Relaxed point defects in Sc6V21C26 (Fm-3m)

Each is one defect in a periodic cell, named by the atoms that it adds and removes. Nearby atoms may have rearranged, and its site needn't be the most stable one. Unless it was free, the lattice is the bulk crystal's, which may come from another functional.

One interstitial H atom (C26HSc6V21), relaxed in r2SCAN with the lattice free:
54
Lattice="6.3517 0 -6.3517 -6.3517 -6.3517 0 0 6.3517 -6.3517" pbc="T T T"
V 2.13 2.131 -10.575
V 4.219 4.221 -10.575
Sc -0.001 0 -10.5
C -2.116 -2.114 -8.469
C 2.113 -2.114 -8.469
C -2.116 2.114 -8.469
C 2.113 2.114 -8.469
V 4.219 2.131 -8.486
V 2.13 4.221 -8.486
V -0.001 -2.093 -8.449
V -2.095 0 -8.449
C -0.001 0 -8.399
V 2.092 0 -8.449
V -0.001 2.094 -8.449
Sc -0.001 -4.145 -6.355
V -2.095 -2.093 -6.355
V 2.092 -2.093 -6.355
C -0.001 -2.044 -6.355
Sc -4.146 0 -6.355
C -2.045 0 -6.355
V -0.001 0 -6.355
C 2.042 0 -6.355
Sc 4.144 0 -6.355
C -0.001 2.044 -6.355
V -2.095 2.094 -6.355
V 2.092 2.094 -6.355
C 4.151 2.199 -6.355
Sc -0.001 4.145 -6.355
C 2.198 4.153 -6.355
V -0.001 -2.093 -4.262
V -2.095 0 -4.262
C -0.001 0 -4.311
V 2.092 0 -4.262
V -0.001 2.094 -4.262
V -2.133 -4.22 -4.224
C -0.001 -4.153 -4.156
V -4.222 -2.131 -4.224
C -2.116 -2.114 -4.241
C 2.113 -2.114 -4.241
C -4.154 0 -4.156
C 4.151 0 -4.156
C -2.116 2.114 -4.241
C 2.113 2.114 -4.241
C -0.001 4.153 -4.156
C -0.001 -2.199 -2.202
C -2.2 0 -2.202
Sc -0.001 0 -2.21
C 2.198 0 -2.202
C -0.001 2.199 -2.202
V -4.222 -4.22 -2.135
V -2.133 -2.131 -2.135
C -4.154 -4.153 -0.003
C -2.2 -2.199 -0.003
H -0.001 0 -0.003
